Relaxed surfaces of Ag2HgGeS4 (Pc)

Miller indices refer to the conventional cell with roughly a = 6.7 Å, b = 7.0 Å, c = 10.6 Å, beta = 129.4°. A slab's termination, or an adsorbate's site, needn't be the most stable one. Unless it was free, the lattice is the bulk crystal's, which may come from another functional.

A (010) slab (8 Ag, 4 Ge, 4 Hg and 16 S atoms), relaxed in r2SCAN:
32
Lattice="6.6617 0 0 -0.0465 8.0309 0 0 0 25.9414" pbc="T T F"
S 3.944 6.32 6.988
S 4.011 1.932 7.188
Ag 6.119 5.847 7.931
Hg 6.329 1.922 7.953
S 1.055 7.915 8.049
Ge 3.345 0.022 8.166
Ag 3.508 4.226 8.317
S 0.88 4.008 8.762
S 4.109 0.064 10.298
Ag -0.032 7.947 10.389
S 4.434 3.983 10.747
Ge 0.003 4.012 10.831
Hg 3.267 6.09 11.635
Ag 3.182 1.982 11.703
S 0.673 2.11 11.792
S 0.697 5.889 11.816
S 4.051 1.873 14.126
S 3.981 6.125 14.15
Ag 6.489 5.997 14.239
Hg 6.621 2.074 14.306
Ge 3.311 8.028 15.11
S 1.08 7.998 15.195
Ag 3.322 3.932 15.552
S 0.755 4.079 15.644
S 4.187 8.024 17.18
Ag 0.201 0.21 17.624
Ge -0.009 4.038 17.776
S 4.409 3.899 17.892
Ag 2.811 1.832 18.011
Hg 2.975 5.937 17.989
S 0.657 5.947 18.754
S 0.637 2.305 18.954

A (011) slab (8 Ag, 4 Ge, 4 Hg and 16 S atoms), relaxed in r2SCAN with the first 12 atoms held:
32
Lattice="6.6617 0 0 -0.0465 10.6062 0 0 0 23.8579" pbc="T T F"
S 4.018 6.15 10.086
Ag 6.516 6.061 10.291
S 0.71 1.57 10.924
Ag 3.208 1.354 10.982
S 4.121 9.612 11.191
Ag 0.019 9.718 11.412
Ag 3.373 5.307 12.446
S 0.813 5.51 12.583
S 4.051 2.863 12.894
Hg 6.593 3.138 12.856
Hg 3.239 8.994 13.497
S 0.697 8.917 13.764
S 0.689 1.069 7.266
S 3.993 8.778 7.609
Ag 2.98 0.406 7.88
Hg 6.266 9.584 8.075
S 0.544 4.409 8.408
S 4.376 2.279 8.8
Hg 2.909 4.278 8.916
Ge 6.626 2.346 8.962
S 1.059 8.162 9.608
Ge 3.283 8.218 9.661
Ge -0.009 6.838 14.235
S 4.415 6.823 14.217
Ag 6.335 0.228 14.936
Ge 3.343 2.109 14.937
S 1.081 2.226 14.979
S 3.949 0.018 15.345
Ag 2.967 5.378 15.789
Ag 6.288 4.119 16.1
S 0.738 6.307 16.208
S 4.051 3.321 16.609

A (032) slab (24 Ag, 12 Ge, 12 Hg and 48 S atoms), relaxed in r2SCAN with the first 48 atoms held:
96
Lattice="6.6617 0 0 -0.1394 27.7928 0 0 0 28.2527" pbc="T T F"
Ge -0.051 11.018 11.219
S 4.386 11.003 11.234
S 0.651 13.141 11.199
S 3.958 17.776 11.204
Hg 6.5 18.053 11.219
Ag 3.28 20.261 11.225
Ag 6.516 4.031 11.253
S 0.72 20.434 11.398
S 4.121 7.348 12.808
Ag 0.019 7.411 13.044
Ag 3.162 9.694 13.045
S 0.664 9.917 13.029
S 1.032 16.67 13.034
Ge 3.257 16.69 13.029
Hg 3.146 23.683 12.954
S 3.971 14.572 13.07
S 4.051 0.398 13.206
Hg 6.593 0.676 13.221
Ag 3.373 2.883 13.227
Ge -0.097 21.433 13.221
S 4.339 21.419 13.236
S 0.604 23.557 13.201
Ag 6.47 14.446 13.255
S 0.813 3.056 13.4
S 4.074 17.763 14.809
Hg 3.239 6.306 14.956
Ag -0.028 17.826 15.046
Ag 3.116 20.109 15.047
S 0.617 20.332 15.031
S 0.985 27.086 15.036
Ge 3.211 27.106 15.031
S 3.925 24.988 15.072
S 4.432 4.041 15.238
Ge -0.004 4.056 15.223
S 0.697 6.179 15.203
S 4.005 10.814 15.207
Hg 6.546 11.092 15.222
Ag 3.326 13.299 15.229
Ag 6.423 24.862 15.257
S 0.767 13.472 15.402
S 4.167 0.386 16.811
Ag 0.065 0.449 17.048
Ag 3.208 2.732 17.049
S 0.71 2.955 17.033
S 1.078 9.709 17.038
Ge 3.303 9.729 17.033
Hg 3.192 16.721 16.957
S 4.018 7.611 17.074
S 3.797 24.548 7.162
S 0.478 27.442 7.335
Hg 6.081 25.234 7.759
Ag 2.768 26.684 7.887
S 3.701 21.373 8.946
S 0.851 23.457 8.883
S 4.314 0.65 9.031
Ge 3.101 23.467 9.015
S 0.534 2.743 9.103
S 3.985 7.234 9.141
Ge 6.565 0.616 9.214
S 0.67 10.095 9.318
Hg 2.89 2.601 9.674
Hg 6.277 7.894 9.731
Ag 5.954 21.653 9.767
Ag 2.985 9.414 9.877
S 3.886 24.713 10.74
S 1.062 6.221 10.982
Ge 3.282 6.291 11.045
Ag 6.467 24.608 10.954
Ag 3.015 27.148 10.992
S 0.461 27.239 10.979
S 4.056 4.2 11.16
Hg 2.994 12.974 11.531
Ag 6.366 7.761 16.77
S 0.667 16.579 17.083
S 3.953 21.248 17.197
S 4.363 14.446 17.254
Ge -0.069 14.464 17.264
Hg 6.491 21.463 17.366
Ag 3.276 23.726 17.44
S 0.717 23.9 17.399
Ag 6.331 11.384 18.494
Ag 2.882 12.752 18.54
Ag 6.318 18.228 18.642
Hg 2.996 26.623 18.587
S 4.033 10.612 18.893
S 0.66 13.574 19.111
S 3.927 17.97 19.059
Ge 3.325 20.098 19.054
S 1.054 20.163 19.205
Ge -0.015 24.996 19.248
S 0.66 27.127 19.168
S 4.41 24.829 19.476
Ag 6.338 21.953 20.586
Ag 2.706 22.93 20.695
S 4.106 20.979 20.908
S 0.691 24.138 21.139

A (100) slab (8 Ag, 4 Ge, 4 Hg and 16 S atoms), relaxed in r2SCAN with the first 12 atoms held:
32
Lattice="6.9279 0 0 0 10.4047 0 0 0 23.7955" pbc="T T F"
S 6.115 2.551 10.326
S 0.813 7.754 10.326
Hg 4.773 4.636 10.9
Hg 2.155 9.838 10.9
S 2.286 4.083 11.454
S 4.642 9.285 11.454
Ag 5.878 0.973 12.342
Ag 1.049 6.175 12.342
S 1.271 0.298 13.159
S 5.657 5.501 13.159
Ag 2.188 2.65 13.51
Ag 4.74 7.852 13.51
S 1.414 4.132 7.717
S 5.514 9.334 7.717
Ag 0.6 0.122 8.07
Ag 6.327 5.325 8.07
Ag 4.928 1.116 8.761
Ag 2 6.318 8.761
S 2.424 1.233 9.09
S 4.504 6.436 9.09
Ge 1.3 3.109 9.701
Ge 5.627 8.312 9.701
S 4.594 2.141 14.212
S 2.334 7.343 14.212
Ge 5.603 4.013 14.85
Ge 1.325 9.215 14.85
S 0.677 3.308 15.524
S 6.251 8.511 15.524
Hg 2.451 4.872 15.792
Hg 4.477 10.075 15.792
S 4.698 5.099 16.54
S 2.23 10.301 16.54
